Relaxed surfaces of PtGe4 (Ccce)

Miller indices refer to the conventional cell with roughly a = 6.0 Å, b = 10.3 Å, c = 6.0 Å. A slab's termination, or an adsorbate's site, needn't be the most stable one. Unless it was free, the lattice is the bulk crystal's, which may come from another functional.

A (010) slab (24 Ge and 6 Pt atoms), relaxed in r2SCAN:
30
Lattice="5.8946 0 0 0 5.8546 0 0 0 29.6692" pbc="T T F"
Ge 1.712 3.159 8.334
Ge 4.182 5.623 8.334
Pt 0 1.464 8.449
Ge 4.171 3.167 8.462
Ge 1.724 5.615 8.462
Ge 4.977 0.563 10.896
Ge 0.918 2.365 10.896
Ge 3.853 3.509 10.96
Ge 2.042 5.273 10.96
Pt 2.947 1.464 12.249
Pt 0 4.391 12.265
Ge 0.979 0.546 13.634
Ge 4.915 2.381 13.634
Ge 1.987 3.465 13.637
Ge 3.908 5.317 13.637
Ge 1.987 0.538 16.032
Ge 3.908 2.39 16.032
Ge 0.979 3.474 16.035
Ge 4.915 5.308 16.035
Pt 0 1.464 17.404
Pt 2.947 4.391 17.421
Ge 3.853 0.581 18.709
Ge 2.042 2.346 18.709
Ge 4.977 3.49 18.773
Ge 0.918 5.292 18.773
Ge 4.171 0.239 21.207
Ge 1.724 2.688 21.207
Pt 0 4.391 21.221
Ge 1.712 0.232 21.336
Ge 4.182 2.695 21.336

A (010) slab (24 Ge and 6 Pt atoms), relaxed in r2SCAN:
30
Lattice="5.8946 0 0 0 5.8546 0 0 0 27.244" pbc="T T F"
Ge 4.363 0.042 7.054
Ge 1.531 2.885 7.054
Ge 4.478 2.97 7.054
Ge 1.416 5.812 7.054
Pt 0 1.464 8.736
Pt 2.947 4.391 8.736
Ge 3.863 0.581 9.902
Ge 2.032 2.346 9.902
Ge 4.979 3.508 9.902
Ge 0.915 5.274 9.902
Ge 4.94 0.576 12.289
Ge 0.954 2.351 12.289
Ge 3.902 3.504 12.289
Ge 1.993 5.278 12.289
Pt 2.947 1.464 13.622
Pt 0 4.391 13.622
Ge 0.954 0.576 14.955
Ge 4.94 2.351 14.955
Ge 1.993 3.504 14.955
Ge 3.902 5.278 14.955
Ge 2.032 0.581 17.342
Ge 3.863 2.346 17.342
Ge 0.915 3.508 17.342
Ge 4.979 5.274 17.342
Pt 0 1.464 18.508
Pt 2.947 4.391 18.508
Ge 1.531 0.042 20.189
Ge 4.363 2.885 20.189
Ge 1.416 2.97 20.189
Ge 4.478 5.812 20.189
